Relaxed structures from a DFT study of HfSi2 (Cmcm)

They can include metastable forms and reference structures, such as a clean host or a free molecule. Learned potentials proposed many of the starting structures, and made any amorphous part.

A crystal (HfSi2), relaxed in rev-vdW-DF2:
{"group": "Cmcm", "cell": {"a": 3.673, "b": 14.58, "c": 3.652}, "sites": [["Hf", "4c", 0, 0.1057, 0.75], ["Si", "4c", 0, 0.2503, 0.25], ["Si", "4c", 0, 0.4456, 0.75]]}
